Relaxed structures: P21/m MoTe2(001) on Fm-3m HfC(100)

7 cells of MoTe2(001) on 14 of HfC(100), with [1-10] along [01-3]; the film is strained by +1.3% and −4.4% in the plane and +2.7% along its normal. The learned potential PET-MAD placed the film on the substrate, for up to three pairs of terminations. DFT then relaxed up to 6 Å on each side of the interface, with the rest of the substrate held and the rest of the film rigid, and the same atoms of each slab alone.

The interface (70 C, 70 Hf, 28 Mo and 56 Te atoms), relaxed in r2SCAN+rVV10:
224
Lattice="3.2753 6.5507 0 -19.6521 6.5507 0 0 0 38.4" pbc="T T F"
C -1.639 1.635 7.48
C -11.465 4.91 7.48
C -8.19 4.91 7.48
C -4.915 4.91 7.48
C -1.639 4.91 7.48
C 1.636 4.91 7.48
C -18.016 8.185 7.48
C -14.741 8.185 7.48
C -11.465 8.185 7.48
C -8.19 8.185 7.48
C -4.915 8.185 7.48
C -1.639 8.185 7.48
C -14.741 11.461 7.48
C -11.465 11.461 7.48
Hf -0.001 0 7.561
Hf -9.827 3.275 7.561
Hf -6.551 3.275 7.561
Hf -3.276 3.275 7.561
Hf -0.001 3.275 7.561
Hf -16.377 6.551 7.561
Hf -13.102 6.551 7.561
Hf -9.827 6.551 7.561
Hf -6.551 6.551 7.561
Hf -3.276 6.551 7.561
Hf -0.001 6.551 7.561
Hf -16.377 9.826 7.561
Hf -13.102 9.826 7.561
Hf -9.827 9.826 7.561
Hf -4.912 1.639 9.819
Hf -1.637 1.639 9.819
C -6.553 3.273 9.764
C -3.277 3.273 9.764
C -0.002 3.273 9.764
Hf -14.738 4.914 9.819
Hf -11.463 4.914 9.819
Hf -8.188 4.914 9.819
Hf -4.912 4.914 9.819
Hf -1.637 4.914 9.819
Hf 1.638 4.914 9.819
C -16.379 6.548 9.764
C -13.103 6.548 9.764
C -9.828 6.548 9.764
C -6.553 6.548 9.764
C -3.277 6.548 9.764
C -0.002 6.548 9.764
C 3.273 6.548 9.764
Hf -18.014 8.189 9.819
Hf -14.738 8.189 9.819
Hf -11.463 8.189 9.819
Hf -8.188 8.189 9.819
Hf -4.912 8.189 9.819
C -16.379 9.824 9.764
C -13.103 9.824 9.764
C -9.828 9.824 9.764
C -6.553 9.824 9.764
Hf -14.738 11.464 9.819
Hf 0 0 12.097
C -4.913 1.638 12.097
C -1.638 1.638 12.097
Hf -9.826 3.275 12.097
Hf -6.551 3.275 12.097
Hf -3.275 3.275 12.097
Hf 0 3.275 12.097
C -14.739 4.913 12.097
C -11.464 4.913 12.097
C -8.188 4.913 12.097
C -4.913 4.913 12.097
C -1.638 4.913 12.097
C 1.638 4.913 12.097
Hf -16.377 6.551 12.097
Hf -13.101 6.551 12.097
Hf -9.826 6.551 12.097
Hf -6.551 6.551 12.097
Hf -3.275 6.551 12.097
Hf 0 6.551 12.097
C -18.014 8.188 12.097
C -14.739 8.188 12.097
C -11.464 8.188 12.097
C -8.188 8.188 12.097
C -4.913 8.188 12.097
Hf -16.377 9.826 12.097
Hf -13.101 9.826 12.097
Hf -9.826 9.826 12.097
C -14.739 11.464 12.097
C 0.003 0.002 14.428
Hf -1.635 1.635 14.412
C -9.828 3.276 14.421
C -6.554 3.267 14.424
C -3.278 3.265 14.421
C -0.003 3.271 14.428
Hf -14.743 4.914 14.408
Hf -11.464 4.914 14.402
Hf -8.189 4.912 14.402
Hf -4.908 4.908 14.407
Hf -1.636 4.905 14.411
Hf 1.637 4.91 14.411
C -6.549 6.545 14.421
C -3.278 6.539 14.424
C 0.001 6.544 14.413
C -16.372 6.558 14.422
C -13.098 6.561 14.423
C -9.825 6.554 14.421
Hf -18.015 8.193 14.409
Hf -14.74 8.2 14.403
Hf -11.465 8.202 14.403
Hf -8.192 8.192 14.399
Hf -4.913 8.177 14.403
Hf -1.634 8.178 14.405
C -16.378 9.831 14.406
C -13.1 9.837 14.419
C -9.827 9.833 14.413
Hf -14.737 11.465 14.408
Hf -6.565 3.256 16.65
Hf -13.088 6.572 16.648
C -1.644 1.627 16.695
Hf -9.826 3.277 16.659
Hf -3.289 3.263 16.683
Hf -0.019 3.266 16.709
C -14.729 4.935 16.684
C -11.456 4.937 16.688
C -8.19 4.907 16.689
C -4.911 4.885 16.689
C -1.64 4.891 16.694
C 1.644 4.903 16.685
Hf -6.549 6.534 16.665
Hf -3.264 6.53 16.692
Hf 0.012 6.535 16.675
Hf -19.625 6.554 16.689
Hf -16.364 6.56 16.675
Hf -9.828 6.557 16.659
C -18.012 8.188 16.688
C -14.724 8.231 16.67
C -11.46 8.212 16.692
C -8.194 8.198 16.677
C -4.929 8.174 16.696
C -1.663 8.15 16.682
Hf -16.385 9.837 16.674
Hf -13.107 9.844 16.708
Hf -9.829 9.845 16.676
C -14.728 11.481 16.69
Te 0.771 6.284 19.636
Te -15.063 6.934 19.617
Te -4.241 2.636 19.735
Te -16.856 9.899 19.67
Te -9.875 10.637 19.765
Te -6.196 5.336 19.865
Te -7.983 8.007 19.916
Te -18.628 6.573 20.134
Te -0.769 2.936 20.157
Te -2.739 5.802 20.243
Te -13.412 10.155 20.16
Te -11.532 7.366 20.325
Te -9.703 4.663 20.421
Te -4.561 8.543 20.401
Mo 2.299 5.213 21.548
Mo -2.771 1.505 21.642
Mo -13.588 5.934 21.647
Mo -15.376 8.692 21.582
Mo -16.393 5.949 21.728
Mo -18.195 8.854 21.727
Mo -4.636 4.32 21.768
Mo -0.481 5.267 21.766
Mo -6.514 7.048 21.909
Mo -2.282 8.079 21.871
Mo -11.231 9.68 21.871
Mo -8.416 9.767 21.856
Mo -7.47 4.294 22.005
Mo -9.35 6.993 22.015
Te -15.126 11.097 23.111
Te -0.529 0.914 23.164
Te -2.356 3.772 23.25
Te -13.259 8.266 23.255
Te -11.403 5.551 23.37
Te -4.206 6.59 23.363
Te -6.166 9.356 23.452
Te 1.067 4.133 23.679
Te -16.763 7.764 23.707
Te -0.745 6.992 23.796
Te -11.686 11.522 23.773
Te -5.905 3.236 23.912
Te -7.858 6.008 24.015
Te -9.799 8.77 23.957
Te -1.983 1.972 26.936
Te -10.874 3.844 26.936
Te -3.855 4.78 26.936
Te -12.745 6.652 26.936
Te -5.727 7.587 26.936
Te -14.617 9.459 26.936
Te -16.489 12.266 26.936
Te -7.359 4.32 27.529
Te -0.341 5.255 27.529
Te -16.25 6.191 27.529
Te -9.231 7.127 27.529
Te -2.212 8.063 27.529
Te -18.121 8.999 27.529
Te -11.103 9.934 27.529
Mo -3.498 2.993 28.91
Mo -12.388 4.864 28.91
Mo -5.369 5.8 28.91
Mo 1.649 6.736 28.91
Mo -14.26 7.672 28.91
Mo -7.241 8.608 28.91
Mo -16.131 10.479 28.91
Mo -0.711 2.955 29.108
Mo -9.601 4.827 29.108
Mo -2.583 5.763 29.108
Mo -18.492 6.699 29.108
Mo -11.473 7.634 29.108
Mo -4.455 8.57 29.108
Mo -13.345 10.442 29.108
Te -5.749 3.497 30.508
Te 1.269 4.433 30.508
Te -14.64 5.368 30.508
Te -7.621 6.304 30.508
Te -0.602 7.24 30.508
Te -16.511 8.176 30.508
Te -9.493 9.112 30.508
Te -0.36 1.167 31.08
Te -2.232 3.974 31.08
Te -11.122 5.846 31.08
Te -4.103 6.782 31.08
Te -12.994 8.653 31.08
Te -5.975 9.589 31.08
Te -14.865 11.461 31.08

The strained slab of P21/m MoTe2(001) alone (28 Mo and 56 Te atoms), relaxed in r2SCAN+rVV10:
84
Lattice="3.2753 6.5507 0 -19.6521 6.5507 0 0 0 25.6" pbc="T T F"
Te -4.364 2.36 7.125
Te -6.235 5.168 7.125
Te 0.782 6.104 7.125
Te -15.129 7.04 7.125
Te -8.108 7.975 7.125
Te -17 9.847 7.126
Te -9.98 10.784 7.126
Te -0.887 2.779 7.687
Te -9.776 4.65 7.687
Te -2.758 5.586 7.686
Te -18.668 6.522 7.687
Te -11.649 7.458 7.688
Te -4.629 8.394 7.686
Te -13.521 10.265 7.688
Mo -2.866 1.326 9.101
Mo -4.737 4.132 9.1
Mo 2.279 5.069 9.101
Mo -13.631 6.006 9.101
Mo -6.609 6.941 9.1
Mo -15.501 8.812 9.101
Mo -8.481 9.747 9.1
Mo -7.542 4.161 9.267
Mo -0.525 5.097 9.267
Mo -16.436 6.034 9.268
Mo -9.415 6.969 9.267
Mo -2.397 7.906 9.267
Mo -18.307 8.842 9.268
Mo -11.287 9.777 9.268
Te -0.632 0.837 10.672
Te -2.503 3.644 10.672
Te -11.395 5.516 10.67
Te -4.375 6.452 10.67
Te -13.267 8.324 10.672
Te -6.246 9.259 10.67
Te -15.138 11.131 10.672
Te -6.051 3.122 11.246
Te 0.965 4.058 11.248
Te -14.944 4.994 11.247
Te -7.923 5.929 11.246
Te -0.906 6.865 11.246
Te -16.817 7.802 11.247
Te -9.796 8.737 11.246
Te -2.072 1.882 14.283
Te -10.962 3.754 14.283
Te -3.944 4.69 14.283
Te -12.834 6.561 14.283
Te -5.815 7.497 14.283
Te -14.705 9.369 14.283
Te -16.577 12.176 14.283
Te -7.448 4.229 14.875
Te -0.429 5.165 14.875
Te -16.338 6.101 14.875
Te -9.319 7.037 14.875
Te -2.301 7.973 14.875
Te -18.21 8.908 14.875
Te -11.191 9.844 14.875
Mo -3.586 2.903 16.256
Mo -12.477 4.774 16.256
Mo -5.458 5.71 16.256
Mo 1.561 6.646 16.256
Mo -14.348 7.582 16.256
Mo -7.33 8.517 16.256
Mo -16.22 10.389 16.256
Mo -0.8 2.865 16.455
Mo -9.69 4.737 16.455
Mo -2.671 5.673 16.455
Mo -18.58 6.608 16.455
Mo -11.562 7.544 16.455
Mo -4.543 8.48 16.455
Mo -13.433 10.352 16.455
Te -5.838 3.406 17.855
Te 1.181 4.342 17.855
Te -14.728 5.278 17.855
Te -7.709 6.214 17.855
Te -0.691 7.15 17.855
Te -16.6 8.086 17.855
Te -9.581 9.021 17.855
Te -0.449 1.077 18.426
Te -2.32 3.884 18.426
Te -11.21 5.756 18.426
Te -4.192 6.691 18.426
Te -13.082 8.563 18.426
Te -6.064 9.499 18.426
Te -14.954 11.37 18.426

The interface (70 C, 70 Hf, 28 Mo and 56 Te atoms), relaxed in r2SCAN+rVV10:
224
Lattice="3.2753 6.5507 0 -19.6521 6.5507 0 0 0 38.4" pbc="T T F"
C -1.639 1.635 7.485
C -11.465 4.91 7.485
C -8.19 4.91 7.485
C -4.915 4.91 7.485
C -1.639 4.91 7.485
C 1.636 4.91 7.485
C -18.016 8.185 7.485
C -14.741 8.185 7.485
C -11.465 8.185 7.485
C -8.19 8.185 7.485
C -4.915 8.185 7.485
C -1.639 8.185 7.485
C -14.741 11.461 7.485
C -11.465 11.461 7.485
Hf -0.001 0 7.566
Hf -9.827 3.275 7.566
Hf -6.551 3.275 7.566
Hf -3.276 3.275 7.566
Hf -0.001 3.275 7.566
Hf -16.377 6.551 7.566
Hf -13.102 6.551 7.566
Hf -9.827 6.551 7.566
Hf -6.551 6.551 7.566
Hf -3.276 6.551 7.566
Hf -0.001 6.551 7.566
Hf -16.377 9.826 7.566
Hf -13.102 9.826 7.566
Hf -9.827 9.826 7.566
Hf -4.912 1.639 9.824
Hf -1.637 1.639 9.824
C -6.553 3.273 9.769
C -3.277 3.273 9.769
C -0.002 3.273 9.769
Hf -14.738 4.914 9.824
Hf -11.463 4.914 9.824
Hf -8.188 4.914 9.824
Hf -4.912 4.914 9.824
Hf -1.637 4.914 9.824
Hf 1.638 4.914 9.824
C -16.379 6.548 9.769
C -13.103 6.548 9.769
C -9.828 6.548 9.769
C -6.553 6.548 9.769
C -3.277 6.548 9.769
C -0.002 6.548 9.769
C 3.273 6.548 9.769
Hf -18.014 8.189 9.824
Hf -14.738 8.189 9.824
Hf -11.463 8.189 9.824
Hf -8.188 8.189 9.824
Hf -4.912 8.189 9.824
C -16.379 9.824 9.769
C -13.103 9.824 9.769
C -9.828 9.824 9.769
C -6.553 9.824 9.769
Hf -14.738 11.464 9.824
Hf 0 0 12.101
C -4.913 1.638 12.101
C -1.638 1.638 12.101
Hf -9.826 3.275 12.101
Hf -6.551 3.275 12.101
Hf -3.275 3.275 12.101
Hf 0 3.275 12.101
C -14.739 4.913 12.101
C -11.464 4.913 12.101
C -8.188 4.913 12.101
C -4.913 4.913 12.101
C -1.638 4.913 12.101
C 1.638 4.913 12.101
Hf -16.377 6.551 12.101
Hf -13.101 6.551 12.101
Hf -9.826 6.551 12.101
Hf -6.551 6.551 12.101
Hf -3.275 6.551 12.101
Hf 0 6.551 12.101
C -18.014 8.188 12.101
C -14.739 8.188 12.101
C -11.464 8.188 12.101
C -8.188 8.188 12.101
C -4.913 8.188 12.101
Hf -16.377 9.826 12.101
Hf -13.101 9.826 12.101
Hf -9.826 9.826 12.101
C -14.739 11.464 12.101
C 0.003 0.005 14.428
Hf -4.915 1.644 14.417
Hf -1.641 1.648 14.409
C -6.553 3.277 14.432
C -3.276 3.284 14.42
C 0.002 3.286 14.428
Hf -11.46 4.913 14.413
Hf -8.191 4.914 14.413
Hf -4.913 4.916 14.415
Hf -1.64 4.921 14.415
Hf 1.632 4.917 14.41
C -16.377 6.545 14.426
C -13.101 6.542 14.413
C -9.827 6.542 14.424
C -6.55 6.549 14.412
C -3.272 6.558 14.434
C 0.002 6.561 14.428
Hf -18.015 8.194 14.407
Hf -14.735 8.181 14.402
Hf -11.463 8.174 14.408
Hf -8.189 8.179 14.41
Hf -4.913 8.187 14.413
C -16.379 9.827 14.426
C -13.103 9.819 14.426
C -9.829 9.816 14.429
C -6.555 9.821 14.425
Hf -14.737 11.463 14.406
Hf -11.463 11.461 14.406
C -4.901 1.656 16.703
C -1.612 1.674 16.686
Hf -6.577 3.279 16.698
Hf -3.286 3.297 16.683
Hf -0.007 3.295 16.689
C -11.474 4.896 16.688
C -8.197 4.905 16.696
C -4.919 4.931 16.692
C -1.634 4.939 16.7
C 1.635 4.934 16.694
Hf -16.377 6.54 16.669
Hf -13.099 6.531 16.679
Hf -9.818 6.538 16.717
Hf -6.542 6.545 16.678
Hf -19.641 6.561 16.654
Hf -3.255 6.567 16.703
Hf 0.012 6.566 16.684
C -18.003 8.194 16.701
C -14.74 8.165 16.678
C -11.469 8.164 16.695
C -8.202 8.155 16.679
C -4.91 8.199 16.693
Hf -16.378 9.83 16.66
Hf -13.1 9.814 16.663
Hf -9.842 9.806 16.657
Hf -6.565 9.821 16.679
C -11.473 11.435 16.692
C -14.739 11.456 16.693
Te -7.78 9.574 19.612
Te -3.97 3.7 19.683
Te -12.988 5.911 19.733
Te -5.981 6.612 19.663
Te -2.228 0.83 19.797
Te -14.863 8.612 19.895
Te -16.665 11.289 19.907
Te -7.488 3.396 20.139
Te -9.439 6.358 20.141
Te -2.413 7.048 20.201
Te -0.462 4.221 20.317
Te -11.317 9.193 20.29
Te -18.29 8.063 20.445
Te -13.162 11.943 20.406
Mo -5.519 4.789 21.574
Mo -7.46 7.803 21.574
Mo -9.266 10.616 21.612
Mo -3.704 1.944 21.704
Mo -9.731 4.012 21.716
Mo -4.648 7.66 21.739
Mo -2.731 4.736 21.819
Mo 1.441 5.71 21.842
Mo -14.434 6.824 21.815
Mo -11.621 6.875 21.829
Mo -0.909 1.936 21.937
Mo -16.32 9.55 21.919
Mo -13.492 9.603 21.992
Mo -15.374 12.305 22.04
Te -7.752 5.426 23.123
Te -5.965 2.527 23.191
Te -9.6 8.276 23.216
Te -0.85 6.232 23.311
Te -11.435 11.029 23.334
Te 1.033 3.427 23.416
Te -16.651 7.23 23.456
Te -11.175 5.029 23.738
Te -4.287 5.863 23.72
Te -6.104 8.763 23.702
Te -2.453 3.018 23.854
Te -13.039 7.802 23.918
Te -0.542 0.234 23.975
Te -14.957 10.569 24.023
Te -4.461 1.506 26.951
Te -6.332 4.313 26.951
Te 0.686 5.249 26.951
Te -15.222 6.185 26.951
Te -8.204 7.121 26.951
Te -17.094 8.992 26.951
Te -10.076 9.928 26.951
Te -0.96 1.962 27.539
Te -9.85 3.834 27.539
Te -2.832 4.77 27.539
Te -11.722 6.641 27.539
Te -4.703 7.577 27.539
Te -13.594 9.449 27.539
Te -15.465 12.256 27.539
Mo -4.817 3.291 28.926
Mo -13.708 5.163 28.926
Mo -6.689 6.099 28.926
Mo 0.33 7.035 28.926
Mo -15.579 7.97 28.926
Mo -8.561 8.906 28.926
Mo -17.451 10.778 28.926
Mo -7.602 3.326 29.116
Mo -0.584 4.262 29.116
Mo -9.474 6.134 29.116
Mo -2.455 7.069 29.116
Mo -18.364 8.005 29.116
Mo -11.346 8.941 29.116
Mo -13.217 11.748 29.116
Te -2.567 2.778 30.528
Te -11.457 4.65 30.528
Te -4.439 5.585 30.528
Te 2.58 6.521 30.528
Te -13.329 7.457 30.528
Te -6.31 8.393 30.528
Te -15.2 10.265 30.528
Te -6.086 2.306 31.086
Te 0.932 3.242 31.086
Te -7.958 5.114 31.086
Te -0.94 6.05 31.086
Te -16.848 6.985 31.086
Te -9.83 7.921 31.086
Te -11.701 10.729 31.086

The strained slab of P21/m MoTe2(001) alone (28 Mo and 56 Te atoms), relaxed in r2SCAN+rVV10:
84
Lattice="3.2753 6.5507 0 -19.6521 6.5507 0 0 0 25.6" pbc="T T F"
Te -2.249 1.02 7.123
Te -4.122 3.827 7.124
Te -13.014 5.7 7.124
Te -5.995 6.635 7.124
Te -14.883 8.508 7.123
Te -7.867 9.443 7.123
Te -16.755 11.314 7.124
Te -7.61 3.402 7.689
Te -0.59 4.338 7.689
Te -9.481 6.209 7.689
Te -2.462 7.145 7.689
Te -18.369 8.08 7.689
Te -11.352 9.016 7.688
Te -13.223 11.824 7.688
Mo -3.752 2.053 9.096
Mo -5.625 4.861 9.095
Mo 1.395 5.797 9.096
Mo -14.517 6.734 9.096
Mo -7.498 7.668 9.095
Mo -16.385 9.539 9.096
Mo -9.369 10.475 9.096
Mo -0.946 2.02 9.272
Mo -9.839 3.893 9.272
Mo -2.818 4.828 9.272
Mo -11.709 6.699 9.273
Mo -4.691 7.635 9.272
Mo -13.58 9.507 9.272
Mo -15.451 12.314 9.273
Te -5.981 2.545 10.668
Te 1.038 3.482 10.669
Te -7.854 5.353 10.668
Te -0.834 6.289 10.669
Te -16.744 7.226 10.67
Te -9.726 8.161 10.669
Te -11.598 10.969 10.669
Te -0.583 0.24 11.247
Te -2.455 3.048 11.246
Te -11.349 4.919 11.247
Te -4.328 5.855 11.246
Te -13.219 7.727 11.247
Te -6.201 8.663 11.246
Te -15.089 10.535 11.247
Te -7.477 3.631 14.282
Te -0.458 4.566 14.282
Te -16.367 5.502 14.282
Te -9.348 6.438 14.282
Te -2.33 7.374 14.282
Te -18.239 8.31 14.282
Te -11.22 9.245 14.282
Te -2.105 1.279 14.87
Te -3.976 4.087 14.87
Te -12.867 5.958 14.87
Te -5.848 6.894 14.87
Te -14.738 8.766 14.87
Te -7.719 9.702 14.87
Te -16.61 11.573 14.87
Mo -5.962 2.609 16.257
Mo 1.056 3.544 16.257
Mo -7.834 5.416 16.257
Mo -0.815 6.352 16.257
Mo -16.724 7.288 16.257
Mo -9.705 8.223 16.257
Mo -11.577 11.031 16.257
Mo 0.143 0.772 16.447
Mo -1.728 3.579 16.447
Mo -10.618 5.451 16.447
Mo -3.6 6.387 16.447
Mo -12.49 8.258 16.447
Mo -5.471 9.194 16.447
Mo -14.362 11.066 16.447
Te -3.712 2.095 17.859
Te -5.583 4.903 17.859
Te 1.435 5.838 17.859
Te -14.473 6.774 17.859
Te -7.455 7.71 17.859
Te -16.345 9.582 17.859
Te -9.326 10.518 17.859
Te -0.213 2.559 18.417
Te -9.103 4.431 18.417
Te -2.084 5.367 18.417
Te -17.993 6.303 18.417
Te -10.974 7.238 18.417
Te -3.956 8.174 18.417
Te -12.846 10.046 18.417
